Relaxed structures: ScZn3GaSe6

In ScZn3GaSe6, every Sc atom was replaced by Al or In. Each began in the structure of ScZn3GaSe6, and the atoms and the lattice relaxed within its symmetry.

ScZn3GaSe6 (R3m), relaxed in r2SCAN+D3(BJ) (our DFT code):
{"group": "R3m", "cell": {"a": 3.942, "c": 56.906}, "sites": [["Ga", "3a", 0, 0, 0.6132], ["Sc", "3a", 0, 0, 0.7402], ["Se", "3a", 0, 0, 0.047], ["Se", "3a", 0, 0, 0.4315], ["Se", "3a", 0, 0, 0.5478], ["Se", "3a", 0, 0, 0.6562], ["Se", "3a", 0, 0, 0.8224], ["Se", "3a", 0, 0, 0.9301], ["Zn", "3a", 0, 0, 0.0055], ["Zn", "3a", 0, 0, 0.4759], ["Zn", "3a", 0, 0, 0.8668]]}

ScZn3GaSe6 (R3m), relaxed in rVV10 (our DFT code):
{"group": "R3m", "cell": {"a": 4.014, "c": 58.096}, "sites": [["Ga", "3a", 0, 0, 0.3866], ["Sc", "3a", 0, 0, 0.2598], ["Se", "3a", 0, 0, 0.0702], ["Se", "3a", 0, 0, 0.1777], ["Se", "3a", 0, 0, 0.3434], ["Se", "3a", 0, 0, 0.452], ["Se", "3a", 0, 0, 0.5689], ["Se", "3a", 0, 0, 0.9526], ["Zn", "3a", 0, 0, 0.1334], ["Zn", "3a", 0, 0, 0.5246], ["Zn", "3a", 0, 0, 0.9941]]}

ScZn3GaSe6 (R3m), relaxed in BEEF-vdW (VASP):
{"group": "R3m", "cell": {"a": 4.029, "c": 58.535}, "sites": [["Ga", "3a", 0, 0, 0.3859], ["Sc", "3a", 0, 0, 0.26], ["Se", "3a", 0, 0, 0.0692], ["Se", "3a", 0, 0, 0.1782], ["Se", "3a", 0, 0, 0.3432], ["Se", "3a", 0, 0, 0.4526], ["Se", "3a", 0, 0, 0.5695], ["Se", "3a", 0, 0, 0.9525], ["Zn", "3a", 0, 0, 0.1336], ["Zn", "3a", 0, 0, 0.5248], ["Zn", "3a", 0, 0, 0.9938]]}

ScZn3GaSe6 (R3m), relaxed in HSE06+D3(BJ) (our DFT code):
{"group": "R3m", "cell": {"a": 3.922, "c": 56.236}, "sites": [["Ga", "3a", 0, 0, 0.6122], ["Sc", "3a", 0, 0, 0.7402], ["Se", "3a", 0, 0, 0.047], ["Se", "3a", 0, 0, 0.4316], ["Se", "3a", 0, 0, 0.549], ["Se", "3a", 0, 0, 0.6556], ["Se", "3a", 0, 0, 0.823], ["Se", "3a", 0, 0, 0.9293], ["Zn", "3a", 0, 0, 0.005], ["Zn", "3a", 0, 0, 0.4762], ["Zn", "3a", 0, 0, 0.8675]]}

ScZn3GaSe6 (R3m), relaxed in LDA (CP2K):
{"group": "R3m", "cell": {"a": 3.902, "c": 56.371}, "sites": [["Ga", "3a", 0, 0, 0.3869], ["Sc", "3a", 0, 0, 0.2597], ["Se", "3a", 0, 0, 0.0709], ["Se", "3a", 0, 0, 0.1773], ["Se", "3a", 0, 0, 0.3436], ["Se", "3a", 0, 0, 0.4518], ["Se", "3a", 0, 0, 0.5684], ["Se", "3a", 0, 0, 0.9527], ["Zn", "3a", 0, 0, 0.1333], ["Zn", "3a", 0, 0, 0.5243], ["Zn", "3a", 0, 0, 0.9945]]}

AlZn3GaSe6 (R3m), relaxed in rVV10 (our DFT code):
{"group": "R3m", "cell": {"a": 3.964, "c": 57.836}, "sites": [["Al", "3a", 0, 0, 0.2597], ["Ga", "3a", 0, 0, 0.3857], ["Se", "3a", 0, 0, 0.07], ["Se", "3a", 0, 0, 0.1788], ["Se", "3a", 0, 0, 0.3424], ["Se", "3a", 0, 0, 0.4523], ["Se", "3a", 0, 0, 0.5709], ["Se", "3a", 0, 0, 0.9504], ["Zn", "3a", 0, 0, 0.1343], ["Zn", "3a", 0, 0, 0.5263], ["Zn", "3a", 0, 0, 0.9924]]}

AlZn3GaSe6 (R3m), relaxed in BEEF-vdW (VASP):
{"group": "R3m", "cell": {"a": 3.969, "c": 58.409}, "sites": [["Al", "3a", 0, 0, 0.2599], ["Ga", "3a", 0, 0, 0.3847], ["Se", "3a", 0, 0, 0.0687], ["Se", "3a", 0, 0, 0.1795], ["Se", "3a", 0, 0, 0.3419], ["Se", "3a", 0, 0, 0.4531], ["Se", "3a", 0, 0, 0.5715], ["Se", "3a", 0, 0, 0.9503], ["Zn", "3a", 0, 0, 0.1349], ["Zn", "3a", 0, 0, 0.5269], ["Zn", "3a", 0, 0, 0.9918]]}

AlZn3GaSe6 (R3m), relaxed in HSE06+D3(BJ) (our DFT code):
{"group": "R3m", "cell": {"a": 3.862, "c": 55.973}, "sites": [["Al", "3a", 0, 0, 0.2597], ["Ga", "3a", 0, 0, 0.3867], ["Se", "3a", 0, 0, 0.0706], ["Se", "3a", 0, 0, 0.1782], ["Se", "3a", 0, 0, 0.3433], ["Se", "3a", 0, 0, 0.4512], ["Se", "3a", 0, 0, 0.5707], ["Se", "3a", 0, 0, 0.9506], ["Zn", "3a", 0, 0, 0.1335], ["Zn", "3a", 0, 0, 0.5259], ["Zn", "3a", 0, 0, 0.9929]]}

AlZn3GaSe6 (R3m), relaxed in LDA (CP2K):
{"group": "R3m", "cell": {"a": 3.858, "c": 56.141}, "sites": [["Al", "3a", 0, 0, 0.7403], ["Ga", "3a", 0, 0, 0.614], ["Se", "3a", 0, 0, 0.0495], ["Se", "3a", 0, 0, 0.4296], ["Se", "3a", 0, 0, 0.5479], ["Se", "3a", 0, 0, 0.6575], ["Se", "3a", 0, 0, 0.8216], ["Se", "3a", 0, 0, 0.9294], ["Zn", "3a", 0, 0, 0.0073], ["Zn", "3a", 0, 0, 0.4738], ["Zn", "3a", 0, 0, 0.8657]]}

InZn3GaSe6 (R3m), relaxed in r2SCAN+D3(BJ) (our DFT code):
{"group": "R3m", "cell": {"a": 3.972, "c": 56.951}, "sites": [["Ga", "3a", 0, 0, 0.6129], ["In", "3a", 0, 0, 0.7404], ["Se", "3a", 0, 0, 0.0465], ["Se", "3a", 0, 0, 0.4321], ["Se", "3a", 0, 0, 0.5476], ["Se", "3a", 0, 0, 0.6559], ["Se", "3a", 0, 0, 0.8226], ["Se", "3a", 0, 0, 0.9302], ["Zn", "3a", 0, 0, 0.0049], ["Zn", "3a", 0, 0, 0.4766], ["Zn", "3a", 0, 0, 0.867]]}

InZn3GaSe6 (R3m), relaxed in rVV10 (our DFT code):
{"group": "R3m", "cell": {"a": 4.057, "c": 58.135}, "sites": [["Ga", "3a", 0, 0, 0.6129], ["In", "3a", 0, 0, 0.7403], ["Se", "3a", 0, 0, 0.0466], ["Se", "3a", 0, 0, 0.4321], ["Se", "3a", 0, 0, 0.5479], ["Se", "3a", 0, 0, 0.656], ["Se", "3a", 0, 0, 0.8227], ["Se", "3a", 0, 0, 0.9297], ["Zn", "3a", 0, 0, 0.005], ["Zn", "3a", 0, 0, 0.4764], ["Zn", "3a", 0, 0, 0.8671]]}

InZn3GaSe6 (R3m), relaxed in BEEF-vdW (VASP):
{"group": "R3m", "cell": {"a": 4.07, "c": 58.663}, "sites": [["Ga", "3a", 0, 0, 0.3862], ["In", "3a", 0, 0, 0.2598], ["Se", "3a", 0, 0, 0.0692], ["Se", "3a", 0, 0, 0.1779], ["Se", "3a", 0, 0, 0.3436], ["Se", "3a", 0, 0, 0.4528], ["Se", "3a", 0, 0, 0.5685], ["Se", "3a", 0, 0, 0.9533], ["Zn", "3a", 0, 0, 0.1334], ["Zn", "3a", 0, 0, 0.524], ["Zn", "3a", 0, 0, 0.9945]]}

InZn3GaSe6 (R3m), relaxed in HSE06+D3(BJ) (our DFT code):
{"group": "R3m", "cell": {"a": 3.953, "c": 56.185}, "sites": [["Ga", "3a", 0, 0, 0.3882], ["In", "3a", 0, 0, 0.2596], ["Se", "3a", 0, 0, 0.0707], ["Se", "3a", 0, 0, 0.1768], ["Se", "3a", 0, 0, 0.3448], ["Se", "3a", 0, 0, 0.4511], ["Se", "3a", 0, 0, 0.5679], ["Se", "3a", 0, 0, 0.9534], ["Zn", "3a", 0, 0, 0.1321], ["Zn", "3a", 0, 0, 0.5231], ["Zn", "3a", 0, 0, 0.9956]]}

InZn3GaSe6 (R3m), relaxed in LDA (CP2K):
{"group": "R3m", "cell": {"a": 3.944, "c": 56.388}, "sites": [["Ga", "3a", 0, 0, 0.3873], ["In", "3a", 0, 0, 0.2596], ["Se", "3a", 0, 0, 0.0708], ["Se", "3a", 0, 0, 0.177], ["Se", "3a", 0, 0, 0.344], ["Se", "3a", 0, 0, 0.4519], ["Se", "3a", 0, 0, 0.5676], ["Se", "3a", 0, 0, 0.9533], ["Zn", "3a", 0, 0, 0.1329], ["Zn", "3a", 0, 0, 0.5236], ["Zn", "3a", 0, 0, 0.9953]]}

AlZn3GaSe6 (R3m), held on the lattice of ScZn3GaSe6, relaxed in r2SCAN+D3(BJ) (our DFT code) (doubtful: two programs disagree under rVV10):
{"group": "R3m", "cell": {"a": 3.942, "c": 57.069}, "sites": [["Al", "3a", 0, 0, 0.7403], ["Ga", "3a", 0, 0, 0.6147], ["Se", "3a", 0, 0, 0.0494], ["Se", "3a", 0, 0, 0.4289], ["Se", "3a", 0, 0, 0.5467], ["Se", "3a", 0, 0, 0.6578], ["Se", "3a", 0, 0, 0.8207], ["Se", "3a", 0, 0, 0.9314], ["Zn", "3a", 0, 0, 0.0076], ["Zn", "3a", 0, 0, 0.4739], ["Zn", "3a", 0, 0, 0.8655]]}

AlZn3GaSe6 (R3m), held on the lattice of ScZn3GaSe6, relaxed in rVV10 (our DFT code) (doubtful: two programs disagree under rVV10):
{"group": "R3m", "cell": {"a": 4.013, "c": 58.106}, "sites": [["Al", "3a", 0, 0, 0.7402], ["Ga", "3a", 0, 0, 0.6145], ["Se", "3a", 0, 0, 0.0496], ["Se", "3a", 0, 0, 0.4289], ["Se", "3a", 0, 0, 0.5472], ["Se", "3a", 0, 0, 0.6579], ["Se", "3a", 0, 0, 0.8209], ["Se", "3a", 0, 0, 0.9306], ["Zn", "3a", 0, 0, 0.0077], ["Zn", "3a", 0, 0, 0.4737], ["Zn", "3a", 0, 0, 0.8657]]}

AlZn3GaSe6 (R3m), held on the lattice of ScZn3GaSe6, relaxed in BEEF-vdW (VASP):
{"group": "R3m", "cell": {"a": 4.029, "c": 58.541}, "sites": [["Al", "3a", 0, 0, 0.7401], ["Ga", "3a", 0, 0, 0.6155], ["Se", "3a", 0, 0, 0.0498], ["Se", "3a", 0, 0, 0.4282], ["Se", "3a", 0, 0, 0.5462], ["Se", "3a", 0, 0, 0.6584], ["Se", "3a", 0, 0, 0.82], ["Se", "3a", 0, 0, 0.932], ["Zn", "3a", 0, 0, 0.0082], ["Zn", "3a", 0, 0, 0.4733], ["Zn", "3a", 0, 0, 0.8651]]}

AlZn3GaSe6 (R3m), held on the lattice of ScZn3GaSe6, relaxed in HSE06+D3(BJ) (our DFT code):
{"group": "R3m", "cell": {"a": 3.922, "c": 56.238}, "sites": [["Al", "3a", 0, 0, 0.2597], ["Ga", "3a", 0, 0, 0.3866], ["Se", "3a", 0, 0, 0.0701], ["Se", "3a", 0, 0, 0.1785], ["Se", "3a", 0, 0, 0.3431], ["Se", "3a", 0, 0, 0.4517], ["Se", "3a", 0, 0, 0.571], ["Se", "3a", 0, 0, 0.9506], ["Zn", "3a", 0, 0, 0.1333], ["Zn", "3a", 0, 0, 0.5257], ["Zn", "3a", 0, 0, 0.993]]}

AlZn3GaSe6 (R3m), held on the lattice of ScZn3GaSe6, relaxed in LDA (CP2K):
{"group": "R3m", "cell": {"a": 3.902, "c": 56.367}, "sites": [["Al", "3a", 0, 0, 0.7403], ["Ga", "3a", 0, 0, 0.6142], ["Se", "3a", 0, 0, 0.0496], ["Se", "3a", 0, 0, 0.4293], ["Se", "3a", 0, 0, 0.5473], ["Se", "3a", 0, 0, 0.6578], ["Se", "3a", 0, 0, 0.8213], ["Se", "3a", 0, 0, 0.9301], ["Zn", "3a", 0, 0, 0.0073], ["Zn", "3a", 0, 0, 0.4739], ["Zn", "3a", 0, 0, 0.8656]]}
